Relaxed point defects in Nb4N5 (I4/m)

Each is one defect in a periodic cell, named by the atoms that it adds and removes. Nearby atoms may have rearranged, and its site needn't be the most stable one. Unless it was free, the lattice is the bulk crystal's, which may come from another functional.

Y in place of one Nb atom (N40Nb31Y), relaxed in r2SCAN:
72
Lattice="-6.8792 6.8792 0 -6.8792 -6.8792 0 6.8792 0 8.5596" pbc="T T T"
Y -6.129 -4.853 0
N -8.299 -4.074 0
N -5.534 -2.674 0
Nb -7.595 -1.949 0
N -9.684 -1.345 0
N -2.818 -1.342 0
Nb -11.843 -0.777 0
Nb -4.948 -0.671 0
N -6.885 0 0
Nb -1.925 0.634 0
Nb -8.866 0.709 0
N -10.903 1.242 0
N -4.067 1.36 0
Nb -6.173 1.953 0
N -8.225 2.766 0
N -5.561 4.048 0
Nb -7.606 4.897 0
N -6.884 6.813 0
N -7.52 -2.113 2.141
N -0.644 -2.137 2.142
Nb -9.603 -1.496 2.129
Nb -2.704 -1.479 2.131
N -4.755 -0.626 2.133
N -8.97 0.617 2.135
N -2.118 0.64 2.137
Nb -4.162 1.482 2.112
N -6.245 2.123 2.128
Nb -8.379 2.713 2.146
Nb -1.501 2.728 2.128
N -3.452 3.439 2.149
Nb -5.393 4.155 2.136
N -4.753 6.237 2.142
Nb -4.103 -5.387 2.19
N -6.212 -4.696 2.247
N -3.443 -3.425 2.155
Nb -5.386 -2.691 2.177
N -4.083 -5.554 4.298
N -1.319 -4.079 4.281
N -5.56 -2.802 4.297
Nb -7.601 -1.957 4.282
Nb -0.722 -1.957 4.278
N -2.801 -1.313 4.283
Nb -4.931 -0.718 4.287
Nb 1.949 -0.718 4.272
N -6.886 -0.007 4.283
N -0.007 -0.007 4.276
Nb -8.841 0.725 4.267
Nb -1.962 0.725 4.293
N -4.083 1.325 4.262
Nb -6.16 1.932 4.269
Nb 0.719 1.932 4.29
N -1.319 2.801 4.279
N -5.56 4.077 4.263
N -2.801 5.567 4.277
N -6.212 2.183 6.313
N -2.118 -6.239 6.422
Nb -1.501 -4.151 6.431
N -3.452 -3.44 6.41
Nb -5.393 -2.724 6.423
Nb 1.493 -2.691 6.382
N -0.641 -2.113 6.418
Nb -2.723 -1.496 6.431
N -4.753 -0.642 6.418
N 2.125 -0.626 6.427
N -2.091 0.617 6.425
Nb -4.103 1.492 6.369
Nb 2.717 1.482 6.448
N 0.634 2.123 6.431
Nb -1.5 2.713 6.414
N -3.443 3.454 6.405
N -0.644 4.742 6.418
Nb -2.704 5.4 6.429
